Relaxed crystal structures

WTeO6 (P312), relaxed in r2SCAN:
{"group": "P312", "cell": {"a": 4.823, "c": 4.475}, "sites": [["Te", "1a", 0, 0, 0], ["W", "1d", "1/3", "2/3", 0.5], ["O", "6l", 0.3094, 0.9745, 0.2492]]}

MgHfWO6 (P312), relaxed in r2SCAN:
{"group": "P312", "cell": {"a": 5.065, "c": 4.566}, "sites": [["Hf", "1a", 0, 0, 0], ["Mg", "1d", "1/3", "2/3", 0.5], ["W", "1f", "2/3", "1/3", 0.5], ["O", "6l", 0.3495, 0.0228, 0.2651]]}
